Relaxed structures: YTlB2O6

In YTlB2O6, every Tl atom was replaced by Al or Ga. Each began in the structure of YTlB2O6, and the atoms and the lattice relaxed within its symmetry.

YTlB2O6 (R-3), relaxed in PBEsol (Quantum ESPRESSO):
{"group": "R-3", "cell": {"a": 4.98, "c": 16.27}, "sites": [["B", "6c", 0, 0, 0.253], ["O", "18f", 0.006, 0.7256, 0.251], ["Tl", "3a", 0, 0, 0], ["Y", "3b", 0, 0, 0.5]]}

YTlB2O6 (R-3), relaxed in r2SCAN (VASP):
{"group": "R-3", "cell": {"a": 4.986, "c": 16.351}, "sites": [["B", "6c", 0, 0, 0.253], ["O", "18f", 0.0041, 0.7255, 0.2511], ["Tl", "3a", 0, 0, 0], ["Y", "3b", 0, 0, 0.5]]}

YTlB2O6 (R-3), relaxed in mBEEF (VASP):
{"group": "R-3", "cell": {"a": 4.989, "c": 16.483}, "sites": [["B", "6c", 0, 0, 0.2528], ["O", "18f", 0.0037, 0.2774, 0.2509], ["Tl", "3a", 0, 0, 0], ["Y", "3b", 0, 0, 0.5]]}

YAlB2O6 (R-3), relaxed in HSE06 (VASP):
{"group": "R-3", "cell": {"a": 4.694, "c": 15.271}, "sites": [["Al", "3a", 0, 0, 0], ["B", "6c", 0, 0, 0.2626], ["O", "18f", 0.0225, 0.3966, 0.4074], ["Y", "3b", 0, 0, 0.5]]}

YAlB2O6 (R-3), relaxed in r2SCAN (VASP):
{"group": "R-3", "cell": {"a": 4.702, "c": 15.245}, "sites": [["Al", "3a", 0, 0, 0], ["B", "6c", 0, 0, 0.2625], ["O", "18f", 0.0218, 0.6248, 0.4073], ["Y", "3b", 0, 0, 0.5]]}

YAlB2O6 (R-3), relaxed in mBEEF (VASP):
{"group": "R-3", "cell": {"a": 4.703, "c": 15.319}, "sites": [["Al", "3a", 0, 0, 0], ["B", "6c", 0, 0, 0.2626], ["O", "18f", 0.0227, 0.3981, 0.4072], ["Y", "3b", 0, 0, 0.5]]}

YGaB2O6 (R-3), relaxed in PBEsol (Quantum ESPRESSO):
{"group": "R-3", "cell": {"a": 4.757, "c": 15.451}, "sites": [["B", "6c", 0, 0, 0.2608], ["Ga", "3a", 0, 0, 0], ["O", "18f", 0.0285, 0.3034, 0.7427], ["Y", "3b", 0, 0, 0.5]]}

YGaB2O6 (R-3), relaxed in mBEEF (VASP):
{"group": "R-3", "cell": {"a": 4.767, "c": 15.599}, "sites": [["B", "6c", 0, 0, 0.2607], ["Ga", "3a", 0, 0, 0], ["O", "18f", 0.0304, 0.3022, 0.7426], ["Y", "3b", 0, 0, 0.5]]}
